Relaxed surfaces of InLi3P2 (Cmce)

Miller indices refer to the conventional cell with roughly a = 12.2 Å, b = 12.1 Å, c = 5.9 Å. A slab's termination, or an adsorbate's site, needn't be the most stable one. Unless it was free, the lattice is the bulk crystal's, which may come from another functional.

A (221) slab (12 In, 36 Li and 24 P atoms), relaxed in r2SCAN:
72
Lattice="8.5244 0 0 0.0281 14.7392 0 0 0 23.214" pbc="T T F"
Li 5.305 0.551 7.249
Li 7.503 11.59 7.192
Li 5.353 7.912 7.336
Li 7.397 4.253 7.372
In 1.132 0.653 7.547
Li 1.073 7.999 7.495
Li 3.104 11.672 7.503
In 3.197 4.302 7.693
P 7.473 9.178 8.049
P 7.443 1.701 8.056
P 3.268 1.807 8.065
P 1.019 5.502 8.068
P 5.321 5.454 8.055
P 5.292 12.847 8.052
P 1.012 12.96 8.111
P 3.209 9.266 8.186
Li 0.963 10.431 8.937
In 5.465 10.405 8.931
Li 7.322 6.797 8.971
Li 3.346 6.865 8.964
Li 0.845 3.101 9.101
Li 5.499 3.064 9.067
Li 3.292 14.016 9.129
In 7.312 13.985 9.093
Li 5.25 5.521 10.633
Li 3.071 1.836 10.744
Li 7.53 1.795 10.718
In 1.13 5.566 10.667
Li 7.471 9.128 10.687
In 3.094 9.177 10.774
Li 5.231 12.783 10.808
Li 1.148 12.899 10.785
P 5.286 3.008 11.573
P 1.018 3.136 11.643
P 7.45 6.622 11.571
P 3.182 6.75 11.641
P 5.283 10.338 11.562
P 1.011 10.455 11.58
P 7.485 14.043 11.634
P 3.213 14.16 11.652
In 5.374 0.581 12.44
Li 7.348 11.599 12.429
Li 3.266 11.714 12.406
Li 0.997 0.63 12.527
In 7.339 4.192 12.547
Li 5.397 7.922 12.47
Li 0.938 7.964 12.496
Li 3.219 4.238 12.581
Li 2.969 6.694 14.147
Li 7.623 6.657 14.113
In 1.184 10.512 14.121
Li 5.204 10.481 14.085
Li 5.122 2.893 14.25
Li 1.146 2.961 14.243
In 3.032 14.092 14.284
Li 7.534 14.067 14.277
P 5.259 0.493 15.029
P 7.449 4.256 15.146
P 5.201 7.951 15.149
P 7.485 11.537 15.103
P 0.995 0.58 15.165
P 3.148 4.305 15.159
P 1.025 8.058 15.158
P 3.204 11.651 15.162
In 5.272 5.457 15.521
Li 7.395 1.759 15.719
In 7.336 9.105 15.667
Li 5.392 12.826 15.711
Li 1.071 5.505 15.842
Li 3.115 1.847 15.878
Li 3.164 9.207 15.965
Li 0.993 12.908 16.022

A (110) slab (8 In, 24 Li and 16 P atoms), relaxed in r2SCAN:
48
Lattice="6.0121 0 0 0 8.5244 0 0 0 29.4196" pbc="T T F"
Li 0.037 5.186 7.101
P 4.536 7.5 7.184
Li 5.802 1.212 7.339
P 4.442 3.232 7.261
Li 3.101 1.128 7.414
In 3.321 5.35 7.626
Li 5.964 3.291 9.276
In 5.996 7.4 9.274
P 1.394 1.077 9.355
Li 3.018 3.089 9.44
P 1.501 5.327 9.364
Li 3.004 7.61 9.45
Li 3.005 1.018 11.439
P 4.508 3.26 11.508
Li 3.045 5.45 11.476
P 4.614 7.517 11.498
In 0.001 1.187 11.577
Li 0.018 5.339 11.616
Li 3.033 7.525 13.547
In 3.008 3.145 13.574
P 1.606 5.343 13.646
P 1.5 1.071 13.66
Li 6.011 3.31 13.729
Li 0.028 7.414 13.675
Li 5.984 1.195 15.745
Li 0.001 5.299 15.691
P 4.406 3.266 15.774
In 3.004 5.464 15.845
P 4.512 7.537 15.759
Li 2.979 1.084 15.872
Li 5.994 3.269 17.804
In 6.011 7.422 17.843
P 1.398 1.092 17.921
Li 2.967 3.159 17.944
P 1.504 5.349 17.912
Li 3.007 7.59 17.981
Li 3.008 0.999 19.97
Li 2.994 5.52 19.979
In 0.016 1.208 20.146
P 4.511 3.282 20.056
Li 0.048 5.318 20.143
P 4.618 7.532 20.064
In 2.691 3.259 21.794
Li 2.911 7.481 22.005
Li 0.211 7.397 22.081
P 1.476 1.109 22.236
P 1.57 5.376 22.159
Li 5.975 3.422 22.319
